Relaxed structures: P21/c HfO2(11-1) on Pmn21 AgCd2GaS4(100)

2 cells of HfO2(11-1) on 2 of AgCd2GaS4(100), with [101] along [010]; the film is strained by +3.6% and +1.0% in the plane and −1.5% along its normal. The learned potential PET-MAD placed the film on the substrate, for up to three pairs of terminations. DFT then relaxed up to 6 Å on each side of the interface, with the rest of the substrate held and the rest of the film rigid, and the same atoms of each slab alone.

The interface (12 Ag, 24 Cd, 12 Ga, 48 Hf, 96 O and 48 S atoms), relaxed in r2SCAN+rVV10:
240
Lattice="0 6.9023 0 -13.2182 0 0 0 0 56" pbc="T T F"
S -10.534 4.896 6.832
S -3.925 4.896 6.832
S -7.278 2.275 7.391
S -0.669 2.275 7.391
Cd -12.758 4.504 7.687
Cd -6.149 4.504 7.687
Cd -9.682 2.828 7.76
Cd -3.073 2.828 7.76
Ag -9.985 5.634 9.177
Ag -3.375 5.634 9.177
Ga -13.174 1.249 9.273
S -10.877 1.209 9.269
Ga -6.564 1.249 9.273
S -4.267 1.209 9.269
S -7.381 6.006 9.284
S -0.772 6.006 9.284
S -7.326 2.262 11.188
S -0.717 2.262 11.188
Cd -9.868 2.215 11.349
Cd -3.259 2.215 11.349
Cd -13.184 4.694 11.291
Cd -6.575 4.694 11.291
S -10.637 4.654 11.447
S -4.028 4.654 11.447
S -10.676 0.928 13.349
S -4.067 0.928 13.349
Ag -13.21 1.112 13.349
Ag -6.601 1.112 13.349
Ga -9.902 5.688 13.349
S -7.627 5.676 13.349
Ga -3.293 5.688 13.349
S -1.018 5.676 13.349
S -10.651 4.667 15.245
S -4.042 4.667 15.245
Cd -9.883 2.244 15.36
Cd -3.274 2.244 15.36
Cd -13.188 4.659 15.405
Cd -6.579 4.659 15.405
S -7.346 2.236 15.52
S -0.737 2.236 15.52
Ga -13.207 1.214 17.416
S -10.932 1.226 17.416
Ga -6.598 1.214 17.416
S -4.323 1.226 17.416
Ag -9.906 5.79 17.416
Ag -3.297 5.79 17.416
S -7.371 5.974 17.416
S -0.762 5.974 17.416
S -7.346 2.236 19.312
S -0.737 2.236 19.312
Cd -13.188 4.659 19.428
Cd -6.579 4.659 19.428
Cd -9.883 2.244 19.472
Cd -3.274 2.244 19.472
S -10.651 4.667 19.588
S -4.042 4.667 19.588
S -10.676 0.928 21.484
S -4.067 0.928 21.484
Ag -13.21 1.112 21.484
Ag -6.601 1.112 21.484
Ga -9.902 5.688 21.484
S -7.627 5.676 21.484
Ga -3.293 5.688 21.484
S -1.018 5.676 21.484
S -10.651 4.667 23.38
S -4.042 4.667 23.38
Cd -9.883 2.244 23.495
Cd -3.274 2.244 23.495
Cd -13.188 4.659 23.54
Cd -6.579 4.659 23.54
S -7.346 2.236 23.655
S -0.737 2.236 23.655
S -4.298 1.082 25.488
S -10.952 1.231 25.506
Ga -6.562 1.195 25.525
Ga -0.006 1.182 25.511
Ag -9.852 5.832 25.512
S -7.319 5.942 25.627
S -0.807 5.952 25.552
Ag -3.372 5.579 25.747
S -0.835 2.305 27.302
S -7.318 2.321 27.372
Cd -9.835 2.372 27.458
Cd -13.078 4.637 27.499
Cd -3.306 1.907 27.674
S -10.595 4.767 27.728
Cd -6.514 4.759 27.746
S -4.028 4.29 27.858
Ag -13.097 0.733 28.934
Ag -6.802 0.722 29.139
S -4.282 0.408 29.385
S -10.762 1.187 29.405
Ga -9.95 6.014 29.541
Ga -3.115 5.427 29.596
S -0.891 5.534 29.618
S -7.742 5.452 29.875
O -10.634 5.642 31.226
O -3.94 2.566 31.281
O -3.178 5.344 31.531
O -6.385 0.727 31.891
O -9.707 1.99 31.94
Hf -4.141 0.746 32.002
O -12.937 3.916 31.96
O -2.027 0.707 32.207
Hf -10.725 3.88 32.285
Hf -1.097 5.574 32.317
O -12.786 0.13 32.419
O -6.214 3.692 32.379
Hf -7.745 2.243 32.479
O -8.674 4.194 32.492
Hf -7.096 5.606 32.567
Hf -0.519 2.062 32.688
Hf -4.154 3.85 32.745
Hf -10.724 0.329 32.761
O -8.562 0.07 33.189
O -1.948 3.584 33.155
O -5.088 5.822 33.275
O -11.716 2.226 33.362
O -4.364 1.88 33.681
O -10.957 5.259 33.706
O -1.438 5.808 34.31
O -7.971 2.309 34.411
O -0.726 1.807 34.718
O -7.291 5.273 34.74
O -10.503 0.551 34.909
O -3.885 4.066 34.94
Hf -1.687 3.836 35.236
Hf -8.256 0.335 35.259
O -12.837 4.021 35.439
O -6.215 0.592 35.461
Hf -11.867 2.087 35.494
Hf -5.268 5.574 35.459
O -3.707 0.03 35.706
Hf -4.661 1.97 35.659
O -10.312 3.446 35.689
Hf -11.28 5.397 35.682
Hf -1.689 0.23 35.894
Hf -8.263 3.699 35.911
O -12.672 0.019 36.231
O -6.067 3.467 36.239
O -2.617 2.247 36.372
O -9.237 5.676 36.382
O -8.457 1.718 36.778
O -1.848 5.17 36.778
O -12.26 2.235 37.463
O -5.651 5.686 37.463
O -4.871 1.709 37.856
O -11.48 5.16 37.856
O -1.448 0.493 38.004
O -8.057 3.945 38.004
Hf -12.437 0.267 38.338
Hf -5.827 3.718 38.338
O -10.391 0.492 38.515
O -3.782 3.943 38.515
Hf -2.851 2.009 38.579
Hf -9.46 5.46 38.579
Hf -8.823 1.857 38.754
O -1.283 3.373 38.819
Hf -2.214 5.308 38.754
O -7.892 6.824 38.819
Hf -5.846 0.149 38.994
Hf -12.456 3.6 38.994
O -10.227 3.375 39.326
O -3.618 6.826 39.326
O -6.807 2.159 39.477
O -0.198 5.61 39.477
O -12.632 1.631 39.87
O -6.023 5.082 39.87
O -3.216 2.148 40.555
O -9.825 5.599 40.555
O -9.046 1.622 40.948
O -2.437 5.073 40.948
O -5.622 0.406 41.096
O -12.231 3.857 41.096
Hf -3.392 0.18 41.43
Hf -10.002 3.631 41.43
O -1.347 0.405 41.607
O -7.957 3.856 41.607
Hf -7.025 1.922 41.671
Hf -0.416 5.373 41.671
Hf -12.998 1.77 41.846
Hf -6.388 5.221 41.846
O -5.457 3.285 41.91
O -12.067 6.737 41.91
Hf -10.021 0.062 42.086
Hf -3.412 3.513 42.086
O -1.183 3.288 42.417
O -7.792 6.739 42.417
O -10.981 2.072 42.569
O -4.372 5.523 42.569
O -3.588 1.544 42.962
O -10.197 4.995 42.962
O -7.39 2.06 43.647
O -0.781 5.512 43.647
O -0.002 1.535 44.04
O -6.611 4.986 44.04
O -9.775 0.314 44.184
O -3.166 3.765 44.184
Hf -7.563 0.086 44.513
Hf -0.954 3.537 44.513
O -5.535 0.316 44.703
O -12.144 3.767 44.703
Hf -11.176 1.822 44.758
Hf -4.567 5.273 44.758
Hf -3.99 1.687 44.96
O -9.615 3.199 44.983
Hf -10.599 5.138 44.96
O -3.006 6.65 44.983
Hf -7.552 3.42 45.177
Hf -0.943 6.871 45.177
O -5.34 3.215 45.519
O -11.95 6.666 45.519
O -1.922 1.974 45.699
O -8.531 5.425 45.699
O -7.828 1.432 46.086
O -1.218 4.883 46.086
O -11.527 1.982 46.728
O -4.918 5.433 46.728
O -4.14 1.453 47.093
O -10.749 4.904 47.093
O -0.681 0.229 47.249
O -7.291 3.68 47.249
Hf -11.741 0.007 47.783
Hf -2.162 1.655 47.752
Hf -5.132 3.458 47.783
Hf -8.771 5.106 47.752
Hf -8.072 1.6 48.031
Hf -1.462 5.051 48.031
O -9.662 0.133 48.095
O -3.053 3.584 48.095
O -0.631 3.037 48.191
O -7.24 6.488 48.191
Hf -11.741 3.191 48.283
Hf -5.131 6.642 48.283
O -9.447 3.235 48.605
O -2.838 6.686 48.605
O -6.115 1.802 48.692
O -12.725 5.253 48.692
O -11.858 1.44 49.174
O -5.249 4.891 49.174

The strained slab of P21/c HfO2(11-1) alone (48 Hf and 96 O atoms), relaxed in r2SCAN+rVV10:
144
Lattice="0 6.9023 0 -13.2182 0 0 0 0 32" pbc="T T F"
O -4.001 2.335 7.049
O -10.611 5.786 7.049
O -9.736 1.972 7.523
O -3.127 5.424 7.523
O -6.385 0.542 7.627
O -12.995 3.993 7.627
Hf -4.115 0.577 7.935
Hf -10.724 4.028 7.935
O -1.991 0.737 8.025
O -8.6 4.187 8.026
O -12.792 0.185 8.159
Hf -7.78 2.181 8.188
O -6.183 3.636 8.159
Hf -1.171 5.632 8.188
Hf -10.708 0.305 8.439
Hf -4.099 3.757 8.439
Hf -0.467 2.113 8.469
Hf -7.077 5.564 8.469
O -8.547 0.104 8.967
O -1.938 3.556 8.967
O -11.7 2.321 9.129
O -5.091 5.771 9.129
O -4.286 1.788 9.497
O -10.895 5.239 9.496
O -8.037 2.351 10.132
O -1.428 5.802 10.132
O -0.706 1.809 10.517
O -7.315 5.26 10.517
O -10.502 0.559 10.708
O -3.893 4.01 10.708
Hf -8.293 0.359 11.04
Hf -1.684 3.81 11.04
O -6.229 0.586 11.221
O -12.839 4.038 11.221
Hf -11.85 2.093 11.254
Hf -5.24 5.544 11.254
O -3.706 0.007 11.526
Hf -4.671 1.955 11.46
O -10.315 3.458 11.526
Hf -11.28 5.406 11.46
Hf -1.674 0.243 11.702
Hf -8.283 3.694 11.702
O -12.681 0.013 12.025
O -6.072 3.464 12.025
O -2.615 2.232 12.172
O -9.224 5.684 12.172
O -8.457 1.719 12.567
O -1.847 5.17 12.567
O -12.259 2.235 13.252
O -5.65 5.686 13.252
O -4.87 1.709 13.645
O -11.48 5.16 13.645
O -1.447 0.494 13.793
O -8.056 3.945 13.793
Hf -12.436 0.267 14.127
Hf -5.826 3.718 14.127
O -10.39 0.492 14.304
O -3.781 3.944 14.304
Hf -2.85 2.009 14.368
Hf -9.459 5.46 14.368
Hf -8.822 1.857 14.543
Hf -2.213 5.308 14.543
O -1.282 3.373 14.607
O -7.891 6.824 14.607
Hf -5.846 0.149 14.783
Hf -12.455 3.6 14.783
O -10.226 3.375 15.114
O -3.617 6.826 15.114
O -6.806 2.159 15.265
O -0.197 5.61 15.265
O -12.631 1.631 15.659
O -6.022 5.083 15.659
O -3.215 2.148 16.343
O -9.824 5.599 16.343
O -9.045 1.622 16.737
O -2.436 5.073 16.737
O -5.621 0.406 16.884
O -12.23 3.858 16.884
Hf -3.392 0.18 17.218
Hf -10.001 3.631 17.218
O -1.347 0.405 17.395
O -7.956 3.857 17.395
Hf -7.024 1.922 17.46
Hf -0.415 5.373 17.46
Hf -12.997 1.77 17.634
Hf -6.388 5.221 17.634
O -5.457 3.286 17.699
O -12.066 6.737 17.699
Hf -10.02 0.062 17.874
Hf -3.411 3.513 17.874
O -1.182 3.288 18.206
O -7.791 6.739 18.206
O -10.98 2.072 18.357
O -4.371 5.523 18.357
O -3.587 1.544 18.75
O -10.196 4.995 18.75
O -7.389 2.061 19.435
O -0.78 5.512 19.435
O -0.001 1.535 19.828
O -6.61 4.986 19.828
O -9.774 0.314 19.973
O -3.165 3.765 19.973
Hf -7.562 0.086 20.301
Hf -0.953 3.538 20.301
O -5.534 0.316 20.492
Hf -11.175 1.822 20.546
O -12.143 3.767 20.492
Hf -4.566 5.273 20.546
Hf -3.989 1.687 20.749
Hf -10.598 5.138 20.749
O -9.614 3.199 20.771
O -3.005 6.65 20.771
Hf -7.551 3.42 20.965
Hf -0.942 6.871 20.965
O -5.339 3.215 21.308
O -11.949 6.666 21.308
O -1.921 1.974 21.487
O -8.53 5.425 21.487
O -7.827 1.432 21.874
O -1.218 4.884 21.874
O -11.526 1.982 22.517
O -4.917 5.433 22.517
O -4.139 1.453 22.882
O -10.748 4.905 22.882
O -0.68 0.229 23.037
O -7.29 3.68 23.037
Hf -2.161 1.655 23.541
Hf -8.77 5.107 23.541
Hf -11.74 0.007 23.571
Hf -5.131 3.459 23.571
Hf -8.071 1.601 23.819
Hf -1.462 5.052 23.819
O -9.662 0.134 23.884
O -3.053 3.585 23.884
O -0.63 3.037 23.979
O -7.239 6.488 23.979
Hf -11.74 3.191 24.072
Hf -5.131 6.642 24.072
O -9.447 3.235 24.394
O -2.837 6.687 24.394
O -6.114 1.802 24.481
O -12.724 5.253 24.481
O -11.857 1.44 24.963
O -5.248 4.891 24.963

The interface (12 Ag, 24 Cd, 12 Ga, 48 Hf, 96 O and 48 S atoms), relaxed in r2SCAN+rVV10:
240
Lattice="0 6.9023 0 -13.2182 0 0 0 0 56" pbc="T T F"
S -10.958 1.436 7.034
S -4.349 1.436 7.034
S -7.308 5.937 7.13
S -0.699 5.937 7.13
Ag -9.69 6.31 7.743
Ag -3.08 6.31 7.743
Ga -12.935 0.88 7.761
Ga -6.326 0.88 7.761
Cd -9.919 2.227 9.187
S -7.355 2.232 9.214
Cd -3.31 2.227 9.187
S -0.746 2.232 9.214
Cd -13.187 4.655 9.164
Cd -6.578 4.655 9.164
S -10.646 4.667 9.417
S -4.037 4.667 9.417
S -10.635 0.946 11.283
S -4.026 0.946 11.283
S -7.619 5.622 11.286
S -1.01 5.622 11.286
Ga -9.899 5.684 11.31
Ga -3.289 5.684 11.31
Ag -13.172 1.029 11.375
Ag -6.563 1.029 11.375
S -10.651 4.667 13.201
S -4.042 4.667 13.201
Cd -9.883 2.244 13.317
Cd -3.274 2.244 13.317
Cd -13.188 4.659 13.361
Cd -6.579 4.659 13.361
S -7.346 2.236 13.477
S -0.737 2.236 13.477
Ga -13.207 1.214 15.373
S -10.932 1.226 15.373
Ga -6.598 1.214 15.373
S -4.323 1.226 15.373
Ag -9.906 5.79 15.373
Ag -3.297 5.79 15.373
S -7.371 5.974 15.373
S -0.762 5.974 15.373
S -7.346 2.236 17.269
S -0.737 2.236 17.269
Cd -9.883 2.244 17.429
Cd -3.274 2.244 17.429
Cd -13.188 4.659 17.384
Cd -6.579 4.659 17.384
S -10.651 4.667 17.544
S -4.042 4.667 17.544
S -10.676 0.928 19.44
S -4.067 0.928 19.44
Ag -13.21 1.112 19.44
Ag -6.601 1.112 19.44
Ga -9.902 5.688 19.44
S -7.627 5.676 19.44
Ga -3.293 5.688 19.44
S -1.018 5.676 19.44
S -10.651 4.667 21.337
S -4.042 4.667 21.337
Cd -9.883 2.244 21.452
Cd -3.274 2.244 21.452
Cd -13.188 4.659 21.497
Cd -6.579 4.659 21.497
S -7.346 2.236 21.612
S -0.737 2.236 21.612
Ga -13.207 1.214 23.508
S -10.932 1.226 23.508
Ga -6.598 1.214 23.508
S -4.323 1.226 23.508
Ag -9.906 5.79 23.508
Ag -3.297 5.79 23.508
S -7.371 5.974 23.508
S -0.762 5.974 23.508
S -0.888 2.405 25.217
Cd -6.516 4.6 25.415
Cd -9.807 2.221 25.535
S -7.275 2.155 25.488
Cd -13.165 4.738 25.581
Cd -3.408 2.167 25.663
S -10.627 4.604 25.664
S -4.008 4.66 25.708
S -10.839 0.795 27.339
Ag -0.233 1.381 27.402
S -7.486 5.506 27.546
Ga -9.748 5.696 27.467
S -1.124 5.957 27.457
Ga -3.376 5.665 27.667
S -4.154 0.941 27.804
Ag -6.724 1.04 27.917
Cd -6.789 3.629 29.101
Cd -2.601 2.396 29.209
S -0.203 3.057 29.241
Cd -10.635 2.3 29.36
S -4.085 4.444 29.435
S -10.482 4.843 29.416
Cd -12.865 5.743 29.494
S -8.203 1.549 29.928
O -13.176 0.516 31.003
O -6.746 4.35 31.103
O -2.456 2.433 31.53
O -5.741 1.216 31.591
O -11.2 2.353 31.723
O -12.442 4.577 31.692
Hf -0.139 2.532 31.784
O -8.982 6.035 31.878
Hf -6.796 6.177 32.003
Hf -10.366 4.513 32.196
O -4.715 5.906 32.18
O -2.263 6.39 32.155
Hf -3.841 0.942 32.254
Hf -9.7 1.067 32.444
Hf -3.205 4.501 32.351
Hf -6.808 2.863 32.516
O -8.881 3.097 32.528
Hf -0.214 6.198 32.591
O -4.594 3.066 32.958
O -11.21 6.54 32.963
O -1.249 4.207 33.073
O -7.709 0.896 33.159
O -0.381 1.337 33.424
O -6.881 4.871 33.527
O -10.8 4.277 34.139
O -4.093 0.846 34.185
O -9.999 1.371 34.51
O -3.4 4.815 34.503
O -6.566 2.631 34.713
O -13.21 6.023 34.716
Hf -4.367 2.838 35.045
Hf -10.961 6.265 35.033
O -2.31 2.577 35.237
O -8.912 6.051 35.213
Hf -7.935 1.107 35.28
Hf -1.37 4.496 35.253
Hf -0.744 1.22 35.428
O -13.02 3.148 35.501
Hf -7.35 4.69 35.458
O -6.399 6.64 35.552
Hf -10.977 2.941 35.69
Hf -4.361 6.38 35.707
O -8.753 3.165 36.023
O -2.15 6.615 36.023
O -11.924 0.934 36.154
O -5.305 4.4 36.184
O -4.54 1.462 36.567
O -11.149 4.914 36.567
O -8.343 0.946 37.252
O -1.734 4.397 37.252
O -0.954 1.472 37.645
O -7.563 4.923 37.645
O -10.749 2.687 37.793
O -4.14 6.139 37.793
Hf -8.519 2.914 38.127
Hf -1.91 6.365 38.127
O -6.474 2.688 38.304
O -13.083 6.14 38.304
Hf -12.152 1.172 38.368
Hf -5.542 4.623 38.368
Hf -4.906 1.324 38.543
Hf -11.515 4.775 38.543
O -3.975 3.259 38.608
O -10.584 6.71 38.608
Hf -1.929 3.032 38.783
Hf -8.538 6.483 38.783
O -12.919 3.257 39.115
O -6.31 6.708 39.115
O -2.889 1.022 39.266
O -9.498 4.473 39.266
O -8.714 1.55 39.659
O -2.105 5.001 39.659
O -12.517 1.033 40.344
O -5.908 4.484 40.344
O -5.128 1.559 40.737
O -11.737 5.01 40.737
O -1.705 2.775 40.885
O -8.314 6.226 40.885
Hf -12.693 3.001 41.219
Hf -6.084 6.452 41.219
O -10.648 2.776 41.396
O -4.039 6.227 41.396
Hf -3.107 1.259 41.46
Hf -9.717 4.71 41.46
Hf -9.08 1.411 41.635
Hf -2.471 4.862 41.635
O -8.149 3.346 41.699
O -1.54 6.798 41.699
Hf -6.103 3.119 41.875
Hf -12.712 6.57 41.875
O -3.875 3.344 42.206
O -10.484 6.795 42.206
O -7.064 1.109 42.358
O -0.454 4.56 42.358
O -12.889 1.637 42.751
O -6.279 5.088 42.751
O -3.473 1.121 43.435
O -10.082 4.572 43.435
O -9.303 1.646 43.829
O -2.693 5.097 43.829
O -5.858 2.867 43.973
O -12.467 6.318 43.973
Hf -3.646 3.095 44.302
Hf -10.255 6.546 44.302
Hf -7.258 1.359 44.547
O -1.617 2.865 44.492
Hf -0.649 4.811 44.547
O -8.226 6.316 44.492
Hf -0.073 1.494 44.749
Hf -6.682 4.945 44.749
O -12.307 3.433 44.772
O -5.697 6.885 44.772
Hf -10.244 3.212 44.966
Hf -3.635 6.663 44.966
O -8.032 3.417 45.308
O -1.423 6.869 45.308
O -11.223 1.207 45.488
O -4.614 4.659 45.488
O -3.91 1.749 45.875
O -10.519 5.2 45.875
O -7.61 1.199 46.517
O -1 4.65 46.517
O -0.223 1.728 46.882
O -6.832 5.179 46.882
O -9.982 2.952 47.038
O -3.373 6.403 47.038
Hf -11.463 1.526 47.541
Hf -4.854 4.977 47.541
Hf -7.824 3.174 47.572
Hf -1.214 6.625 47.572
Hf -4.154 1.581 47.819
Hf -10.763 5.032 47.819
O -5.745 3.048 47.884
O -12.354 6.499 47.884
O -9.932 0.144 47.98
O -3.323 3.595 47.98
Hf -1.214 3.441 48.072
Hf -7.823 6.893 48.072
O -12.139 3.397 48.394
O -5.53 6.848 48.394
O -2.198 1.379 48.481
O -8.807 4.83 48.481
O -7.941 1.741 48.963
O -1.332 5.192 48.963
